Relaxed structures from a DFT study of the reaction O-H* + Ta(NMe2)5 → O-Ta(NMe2)4* + HNMe2 (first ligand exchange) on hydroxylated monoclinic HfO2(-111), with 2.3 terminal OH and 2.3 bridging OH per nm²

They can include metastable forms and reference structures, such as a clean host or a free molecule. Learned potentials proposed many of the starting structures, and made any amorphous part.

A slab (C8H35Hf36N4O78Ta), relaxed in r2SCAN+rVV10 with the first 45 atoms held:
162
Lattice="11.8704 0 0 -4.9449 11.0328 0 0 0 30" pbc="T T F"
H 5.751 0.775 6.004
H 0.148 4.439 6
H 6.411 8.122 6.001
O 6.536 0.742 6.556
O 0.933 4.409 6.553
O 7.196 8.091 6.554
H 7.313 2.317 6.789
H 1.708 5.995 6.787
H -3.897 9.674 6.787
O 7.827 3.063 7.194
O 2.221 6.74 7.193
O -3.384 10.418 7.194
O 10.59 0.437 7.717
O 4.985 4.115 7.717
O -0.62 7.793 7.717
O 4.18 0.523 7.891
O -1.425 4.201 7.891
O 4.84 7.878 7.891
O 1.743 1.992 8.309
Hf 9.5 2.307 8.263
O 8.008 5.67 8.308
Hf 3.895 5.984 8.263
O 2.403 9.348 8.307
Hf -1.71 9.662 8.263
Hf 6.26 0.164 8.485
O 8.253 0.694 8.528
Hf 3.756 2.563 8.468
Hf 0.655 3.841 8.484
O 2.648 4.372 8.528
Hf -1.849 6.241 8.467
Hf 6.92 7.519 8.484
O -2.957 8.05 8.527
Hf 4.416 9.918 8.467
Hf 0.508 0.409 8.787
Hf 6.774 4.087 8.787
Hf 1.168 7.764 8.787
O 5.817 2.115 9.188
O 0.213 5.793 9.187
O 6.478 9.47 9.187
O -0.555 2.245 9.378
O 5.71 5.923 9.378
O 0.105 9.6 9.378
O 8.502 3.201 9.729
O 2.897 6.879 9.728
O -2.708 10.556 9.728
O 3.699 2.758 10.435
O -1.91 6.446 10.433
O 4.361 10.113 10.432
O 6.611 0.159 10.796
O 1.005 3.821 10.784
O 7.274 7.501 10.787
O 0.204 0.297 10.937
O 6.473 3.973 10.939
O 0.86 7.659 10.945
Hf 5.488 1.976 11.294
Hf -0.114 5.658 11.291
Hf 6.158 9.33 11.293
Hf -0.273 2.273 11.537
Hf 5.995 5.952 11.544
O 4.224 0.415 11.621
O -1.384 4.091 11.611
O 4.89 7.767 11.629
Hf 0.388 9.642 11.6
O 9.614 1.684 11.666
Hf 8.513 3.501 11.748
O 4.018 5.356 11.663
Hf 2.902 7.174 11.747
O -1.581 9.032 11.695
Hf -2.688 10.843 11.764
Hf 8.363 0.113 11.972
Hf 2.754 3.801 11.975
Hf -2.85 7.469 11.987
O 2.437 9.152 12.336
O 1.764 1.787 12.352
O 8.035 5.471 12.357
O 7.226 1.956 12.535
O 1.624 5.63 12.487
O -3.968 9.305 12.508
O 4.565 3.011 12.847
O -1.063 6.671 12.846
O 5.225 10.374 12.831
O -0.304 2.526 13.569
O 5.977 6.175 13.578
O 0.392 9.921 13.632
O 8.798 3.52 13.915
O 3.19 7.172 13.904
O -2.393 10.869 13.965
O 2.412 3.682 14.051
O -3.185 7.327 14.086
O 3.104 11.022 14.059
Hf 1.453 1.67 14.481
Hf 7.731 5.353 14.518
Hf 2.107 9.028 14.485
O 6.265 8.737 14.711
O 5.607 1.4 14.847
Hf 7.586 1.908 14.755
Hf 4.49 3.234 14.802
O -0.017 5.06 14.754
Hf 1.979 5.597 14.789
Hf -1.119 6.883 14.806
Hf -3.607 9.279 14.802
Hf 5.159 10.553 14.789
O 0.235 0.088 15.015
Hf -1.267 3.465 15.035
Hf 5.001 7.149 15.018
O 0.895 7.423 14.977
O 6.529 3.755 15.054
Hf -0.601 10.87 15.24
O 9.64 1.583 15.434
O 4.054 5.24 15.416
O -1.557 8.895 15.43
O 3.228 1.725 15.468
O 3.94 9.006 15.478
O -2.351 5.332 15.583
O 0.412 2.706 16.097
O 6.675 6.391 16.096
O 1.215 9.958 16.11
H 0.931 3.456 16.488
H 7.183 7.155 16.485
O 1.719 5.024 16.742
O 7.908 8.689 16.732
O 7.441 1.168 16.765
H 8.34 1.303 17.093
H 2.552 4.945 17.217
H -0.293 8.285 17.215
H -3.187 8.648 17.296
H 5.092 2.321 17.438
N 4.441 0.304 17.541
H 3.338 2.117 17.7
H 4.919 8.448 17.677
C 4.327 1.714 17.937
H 0.621 6.948 17.943
H 3.257 7.852 17.925
Ta 1.637 10.548 17.944
H 5.416 10.798 17.911
H 2.369 0.046 17.959
H -1.605 9.597 18.037
C 0.092 7.888 18.151
C 4.02 8.532 18.307
N 3.536 9.898 18.346
C -1.6 10.661 18.251
H 7.054 2.74 18.353
C 4.642 10.769 18.699
H -0.753 7.653 18.815
N 0.992 8.846 18.783
H 9.247 0.756 18.883
H 4.492 1.819 19.014
H 4.323 8.192 19.308
H -1.505 10.785 19.339
N 6.772 0.927 19.39
C 7.049 2.349 19.366
H 5.153 10.418 19.607
H 8.029 2.558 19.826
H 1.785 7.215 19.848
H 6.306 2.91 19.949
C 1.482 8.255 20.02
H 2.339 8.799 20.409
C 6.751 0.486 20.777
H 0.693 8.24 20.784
H 1.413 10.512 20.881
H 7.757 0.514 21.224
H 6.107 1.144 21.376

A slab (C8H35Hf36N4O78Ta), relaxed in r2SCAN+rVV10 with the first 45 atoms held:
162
Lattice="11.8704 0 0 -4.9449 11.0328 0 0 0 30" pbc="T T F"
H 5.751 0.775 6.004
H 0.148 4.439 6
H 6.411 8.122 6.001
O 6.536 0.742 6.556
O 0.933 4.409 6.553
O 7.196 8.091 6.554
H 7.313 2.317 6.789
H 1.708 5.995 6.787
H -3.897 9.674 6.787
O 7.827 3.063 7.194
O 2.221 6.74 7.193
O -3.384 10.418 7.194
O 10.59 0.437 7.717
O 4.985 4.115 7.717
O -0.62 7.793 7.717
O 4.18 0.523 7.891
O -1.425 4.201 7.891
O 4.84 7.878 7.891
O 1.743 1.992 8.309
Hf 9.5 2.307 8.263
O 8.008 5.67 8.308
Hf 3.895 5.984 8.263
O 2.403 9.348 8.307
Hf -1.71 9.662 8.263
Hf 6.26 0.164 8.485
O 8.253 0.694 8.528
Hf 3.756 2.563 8.468
Hf 0.655 3.841 8.484
O 2.648 4.372 8.528
Hf -1.849 6.241 8.467
Hf 6.92 7.519 8.484
O -2.957 8.05 8.527
Hf 4.416 9.918 8.467
Hf 0.508 0.409 8.787
Hf 6.774 4.087 8.787
Hf 1.168 7.764 8.787
O 5.817 2.115 9.188
O 0.213 5.793 9.187
O 6.478 9.47 9.187
O -0.555 2.245 9.378
O 5.71 5.923 9.378
O 0.105 9.6 9.378
O 8.502 3.201 9.729
O 2.897 6.879 9.728
O -2.708 10.556 9.728
O 3.694 2.772 10.435
O -1.903 6.437 10.432
O 4.359 10.114 10.433
O 6.609 0.144 10.782
O 1.011 3.823 10.789
O 7.272 7.514 10.796
O 0.209 0.297 10.938
O 6.465 3.982 10.945
O 0.865 7.651 10.937
Hf 5.488 1.983 11.292
Hf -0.105 5.652 11.294
Hf 6.149 9.331 11.295
Hf -0.269 2.275 11.544
Hf 0.388 9.628 11.537
O 4.222 0.412 11.612
O -1.374 4.089 11.629
Hf 5.993 5.967 11.597
O 4.882 7.771 11.617
O 9.625 1.68 11.661
Hf 8.508 3.495 11.744
O 4.024 5.355 11.698
O -1.594 9.037 11.666
Hf -2.696 10.853 11.746
Hf 2.916 7.165 11.765
Hf 8.359 0.125 11.972
Hf 2.753 3.794 11.995
Hf -2.846 7.467 11.973
O 8.045 5.474 12.333
O 2.423 9.143 12.35
O 1.773 1.792 12.358
O 7.229 1.953 12.484
O 1.635 5.626 12.514
O -3.98 9.31 12.533
O 4.536 2.992 12.85
O -1.04 6.688 12.836
O 5.226 10.373 12.842
O -0.281 2.501 13.58
O 6.01 6.26 13.623
O 0.351 9.875 13.571
O 8.802 3.492 13.899
O -2.412 10.871 13.912
O 8.018 0.006 14.046
O 3.21 7.197 13.965
O 2.41 3.645 14.102
O -3.16 7.344 14.064
Hf 1.474 1.666 14.51
Hf 7.715 5.35 14.475
Hf 2.111 9.025 14.479
O 5.591 1.378 14.755
Hf 7.586 1.917 14.786
Hf 4.483 3.207 14.813
O 0.007 5.063 14.756
Hf 2.022 5.604 14.823
Hf -1.106 6.878 14.795
O 6.267 8.752 14.809
Hf -3.624 9.262 14.76
Hf 5.152 10.589 14.798
Hf -1.265 3.471 15.015
O 6.507 3.743 14.96
O 0.896 7.443 15.023
Hf -0.606 10.819 15.038
O 0.265 0.076 15.055
Hf 5.011 7.199 15.23
O 9.665 1.564 15.416
O 4.074 5.206 15.386
O -1.583 8.941 15.448
O -2.327 5.32 15.471
O 3.887 9.085 15.454
O 3.254 1.644 15.584
O 0.424 2.708 16.108
O 6.796 6.25 16.111
O 1.073 10.062 16.101
H 0.975 3.421 16.497
H 1.591 10.813 16.487
O 7.321 1.36 16.74
O 1.799 5.151 16.796
O 8.037 8.539 16.783
H 8.151 1.294 17.222
H 6.125 4.11 17.188
H 0.999 5.449 17.237
H -2.988 8.751 17.198
H 5.918 9.817 17.324
H -0.951 6.48 17.433
N 5.18 7.84 17.49
H 4.156 9.696 17.618
H -1.798 4.218 17.7
H 3.072 7.73 17.713
H 3.899 6.172 17.844
C 5.132 9.258 17.847
Ta 7.169 6.857 17.945
H 8.34 3.979 17.995
C 3.98 7.23 18.087
H 4.658 4.089 18.197
C 5.756 4.159 18.21
N 9.004 5.974 18.194
C 9.213 4.55 18.314
C -1.615 6.666 18.31
H -1.741 7.746 18.397
H -4.348 10.071 18.63
H 6.14 3.286 18.753
N 6.186 5.392 18.855
H 5.309 9.39 18.921
H -1.036 6.327 19.183
H 3.973 7.339 19.18
H 9.457 4.26 19.348
N 7.62 8.137 19.464
C -4.058 9.572 19.55
H -3 9.806 19.748
C 5.718 5.409 20.232
H 4.645 5.182 20.265
H 7.235 10.008 20.377
H 8.144 6.44 20.625
H 5.868 6.384 20.692
C 8.16 7.528 20.676
H 6.234 4.649 20.834
H -2.668 7.839 20.833
H 7.59 7.838 21.562

A slab (C8H35Hf36N4O78Ta), relaxed in r2SCAN+rVV10 with the first 45 atoms held:
162
Lattice="11.8704 0 0 -4.9449 11.0328 0 0 0 30" pbc="T T F"
H 5.751 0.775 6.004
H 0.148 4.439 6
H 6.411 8.122 6.001
O 6.536 0.742 6.556
O 0.933 4.409 6.553
O 7.196 8.091 6.554
H 7.313 2.317 6.789
H 1.708 5.995 6.787
H -3.897 9.674 6.787
O 7.827 3.063 7.194
O 2.221 6.74 7.193
O -3.384 10.418 7.194
O 10.59 0.437 7.717
O 4.985 4.115 7.717
O -0.62 7.793 7.717
O 4.18 0.523 7.891
O -1.425 4.201 7.891
O 4.84 7.878 7.891
O 1.743 1.992 8.309
Hf 9.5 2.307 8.263
O 8.008 5.67 8.308
Hf 3.895 5.984 8.263
O 2.403 9.348 8.307
Hf -1.71 9.662 8.263
Hf 6.26 0.164 8.485
O 8.253 0.694 8.528
Hf 3.756 2.563 8.468
Hf 0.655 3.841 8.484
O 2.648 4.372 8.528
Hf -1.849 6.241 8.467
Hf 6.92 7.519 8.484
O -2.957 8.05 8.527
Hf 4.416 9.918 8.467
Hf 0.508 0.409 8.787
Hf 6.774 4.087 8.787
Hf 1.168 7.764 8.787
O 5.817 2.116 9.188
O 0.213 5.793 9.187
O 6.478 9.47 9.187
O -0.556 2.245 9.378
O 5.71 5.923 9.378
O 0.104 9.6 9.378
O 8.502 3.201 9.728
O 2.897 6.879 9.728
O -2.708 10.556 9.728
O 3.693 2.775 10.432
O -1.898 6.457 10.443
O 4.36 10.101 10.432
O 6.612 0.136 10.773
O 1.003 3.842 10.792
O 7.281 7.515 10.814
O 0.211 0.296 10.937
O 6.464 3.981 10.945
O 0.862 7.65 10.945
Hf 5.487 1.984 11.288
Hf -0.126 5.67 11.331
Hf 6.155 9.324 11.29
Hf -0.269 2.282 11.531
Hf 0.393 9.625 11.539
O 4.224 0.416 11.597
O 9.624 1.667 11.649
O -1.385 4.086 11.616
Hf 5.996 5.969 11.596
O 4.886 7.769 11.626
Hf 8.507 3.479 11.738
O 4.022 5.361 11.691
O -1.587 9.043 11.692
Hf -2.69 10.872 11.732
Hf 2.915 7.165 11.768
Hf 8.357 0.112 11.965
Hf 2.749 3.804 11.985
Hf -2.815 7.453 12.016
O 1.77 1.815 12.335
O 8.045 5.465 12.33
O 2.432 9.133 12.357
O 7.222 1.931 12.48
O 1.631 5.637 12.53
O -3.965 9.317 12.536
O 4.539 3.005 12.842
O 5.227 10.367 12.832
O -1.074 6.652 12.911
O -0.275 2.522 13.564
O 5.994 6.229 13.635
O 0.397 9.918 13.558
O 8.792 3.44 13.864
O -2.421 10.942 13.885
O 3.214 7.199 13.989
O 3.085 11.021 14.05
O 2.419 3.668 14.091
O -3.195 7.324 14.124
Hf 7.724 5.304 14.441
Hf 1.474 1.703 14.504
Hf 2.108 9.017 14.503
O 5.59 1.397 14.727
Hf -3.595 9.321 14.679
Hf 7.582 1.903 14.774
Hf 4.486 3.223 14.804
O -0.004 5.071 14.83
Hf 1.985 5.617 14.829
O 6.267 8.763 14.79
Hf 5.143 10.579 14.784
O 0.254 0.097 15.032
Hf -1.266 3.444 15.017
O 6.508 3.74 14.996
Hf -1.178 6.871 14.971
Hf -0.601 10.843 15.006
O 0.876 7.454 15.059
Hf 5.042 7.197 15.232
O -1.591 8.984 15.266
O 9.659 1.552 15.429
O 4.089 5.223 15.443
O 9.496 5.191 15.462
O 3.895 9.076 15.519
O 3.261 1.673 15.58
O 0.413 2.7 16.108
O 6.95 6.315 16.101
O 1.044 10.072 16.096
H 0.929 3.452 16.5
H 1.57 10.828 16.481
O 7.309 1.281 16.715
O 1.756 4.994 16.766
O -3.864 9 16.826
H 7.355 9.645 17.124
H 8.14 1.184 17.189
H 2.594 4.911 17.23
H 6.513 4.321 17.274
N -2.011 7.065 17.401
N 5.401 7.67 17.519
H 5.55 9.793 17.503
H -0.318 5.759 17.574
H -1.66 9.146 17.625
H -1.9 4.962 17.74
Ta 7.67 7.122 17.714
H -0.205 8.159 17.68
H 4.804 5.677 17.93
H 3.957 9.184 17.908
C -1.34 5.867 17.964
H 3.495 6.869 18.038
C -1.26 8.202 17.977
C 5.025 8.985 18.034
H 7.798 3.412 18.071
C 7.018 4.168 18.222
C 4.563 6.693 18.242
N 7.596 5.407 18.727
H 6.31 3.749 18.95
H -3.156 9.849 18.905
H -1.245 5.952 19.053
H -1.304 8.178 19.075
H 5.276 9.087 19.095
H 4.692 6.764 19.329
N 7.63 8.125 19.5
C -3.784 9.494 19.716
H 7.237 10.185 19.83
H 8.98 4.32 19.873
C 8.239 5.118 20.002
H 8.741 5.995 20.4
H 6.424 6.756 20.565
H -3.2 9.555 20.644
H 7.503 4.759 20.733
C 6.869 7.74 20.678
H 6.062 8.457 20.888
H 7.514 7.731 21.568

A slab (C8H35Hf36N4O78Ta), relaxed in r2SCAN+rVV10 with the first 45 atoms held:
162
Lattice="11.8704 0 0 -4.9449 11.0328 0 0 0 30" pbc="T T F"
H 5.751 0.775 6.004
H 0.148 4.439 6
H 6.411 8.122 6.001
O 6.536 0.742 6.556
O 0.933 4.409 6.553
O 7.196 8.091 6.554
H 7.313 2.317 6.789
H 1.708 5.995 6.787
H -3.897 9.674 6.787
O 7.827 3.063 7.194
O 2.221 6.74 7.193
O -3.384 10.418 7.194
O 10.59 0.437 7.717
O 4.985 4.115 7.717
O -0.62 7.793 7.717
O 4.18 0.523 7.891
O -1.425 4.201 7.891
O 4.84 7.878 7.891
O 1.743 1.992 8.309
Hf 9.5 2.307 8.263
O 8.008 5.67 8.308
Hf 3.895 5.984 8.263
O 2.403 9.348 8.307
Hf -1.71 9.662 8.263
Hf 6.26 0.164 8.485
O 8.253 0.694 8.528
Hf 3.756 2.563 8.468
Hf 0.655 3.841 8.484
O 2.648 4.372 8.528
Hf -1.849 6.241 8.467
Hf 6.92 7.519 8.484
O -2.957 8.05 8.527
Hf 4.416 9.918 8.467
Hf 0.508 0.409 8.787
Hf 6.774 4.087 8.787
Hf 1.168 7.764 8.787
O 5.817 2.115 9.188
O 0.213 5.793 9.187
O 6.478 9.47 9.187
O -0.555 2.245 9.378
O 5.71 5.923 9.378
O 0.105 9.6 9.378
O 8.502 3.201 9.729
O 2.897 6.879 9.728
O -2.708 10.556 9.728
O 3.697 2.764 10.432
O -1.906 6.447 10.437
O 4.363 10.124 10.436
O 6.613 0.143 10.785
O 1.003 3.828 10.783
O 7.28 7.519 10.794
O 0.206 0.293 10.94
O 6.469 3.975 10.941
O 0.864 7.654 10.94
Hf 5.493 1.976 11.293
Hf -0.115 5.655 11.297
Hf 6.148 9.335 11.299
Hf -0.276 2.276 11.538
Hf 6.004 5.957 11.543
Hf 0.392 9.627 11.549
O 4.226 0.411 11.613
O -1.384 4.093 11.623
O 4.885 7.771 11.604
O 9.62 1.681 11.673
O 4.022 5.358 11.675
O -1.59 9.035 11.686
Hf -2.691 10.854 11.743
Hf 8.502 3.506 11.771
Hf 2.912 7.173 11.759
Hf 8.361 0.119 11.988
Hf 2.754 3.8 11.977
Hf -2.848 7.453 11.999
O 1.77 1.797 12.343
O 8.028 5.484 12.363
O 2.431 9.15 12.356
O 7.225 1.939 12.507
O 1.628 5.628 12.502
O -3.97 9.311 12.544
O 4.545 3.001 12.843
O -1.053 6.679 12.857
O 5.214 10.36 12.853
O -0.281 2.525 13.566
O 5.967 6.227 13.562
O 0.381 9.887 13.584
O 8.785 3.483 13.914
O 3.188 7.199 13.928
O -2.396 10.901 13.909
O 2.413 3.665 14.071
O -3.171 7.349 14.108
O 3.09 11.006 14.091
Hf 1.473 1.7 14.492
Hf 2.144 9.019 14.51
Hf 7.664 5.401 14.595
Hf -3.596 9.309 14.743
O 5.589 1.386 14.764
Hf 7.585 1.92 14.802
Hf 4.488 3.217 14.802
O -0.012 5.067 14.751
Hf 1.983 5.612 14.797
Hf -1.12 6.873 14.827
O 6.278 8.782 14.774
Hf 5.153 10.562 14.822
O 0.27 0.1 15.008
Hf -1.284 3.46 15.009
O 6.495 3.751 15.02
O 0.889 7.452 15.02
Hf -0.594 10.817 15.042
Hf 5.065 7.122 15.084
O 9.666 1.562 15.429
O 4.038 5.228 15.412
O -1.579 8.953 15.401
O -2.349 5.29 15.533
O 3.25 1.687 15.568
O 3.927 9.011 15.583
O 0.406 2.713 16.096
O 6.681 6.423 16.05
O 1.092 10.05 16.104
H 0.912 3.481 16.472
H 1.609 10.806 16.492
O 7.314 1.321 16.746
O 1.695 5.021 16.743
H 7.404 7.904 16.741
O -3.895 8.714 16.855
H 11.564 0.168 17.226
H 8.139 1.26 17.236
H 2.518 4.965 17.236
H -2.581 6.79 17.198
H -0.778 6.91 17.326
H 5.139 10.182 17.37
H 4.178 1.026 17.655
C -1.745 6.908 17.877
C 5.895 10.775 17.923
H 2.173 2.146 17.975
H -0.601 10.314 18.008
C 3.916 0.222 18.354
H 10.3 0.587 18.376
N 2.462 0.131 18.475
H -1.698 6.002 18.5
N -1.871 8.106 18.657
Ta -3.396 9.441 18.712
H 0.812 1.406 18.824
C 1.898 1.444 18.767
N 6.531 9.967 18.945
H 0.185 8.306 19.009
H 4.381 0.476 19.316
H 4.798 8.825 19.324
C -0.748 8.201 19.579
H 2.29 1.825 19.72
C 5.535 9.443 19.856
H -0.654 7.298 20.197
H -0.85 9.062 20.238
H 4.98 10.256 20.344
H 6.004 8.829 20.623
H -3.018 7.069 20.72
N -3.391 9.132 20.692
H 1.102 0.12 21.068
C -3.252 7.883 21.405
C -3.69 10.218 21.606
H 7.689 7.624 21.934
H -2.459 7.941 22.164
H 7.272 10.018 22.193
H -2.866 10.361 22.319
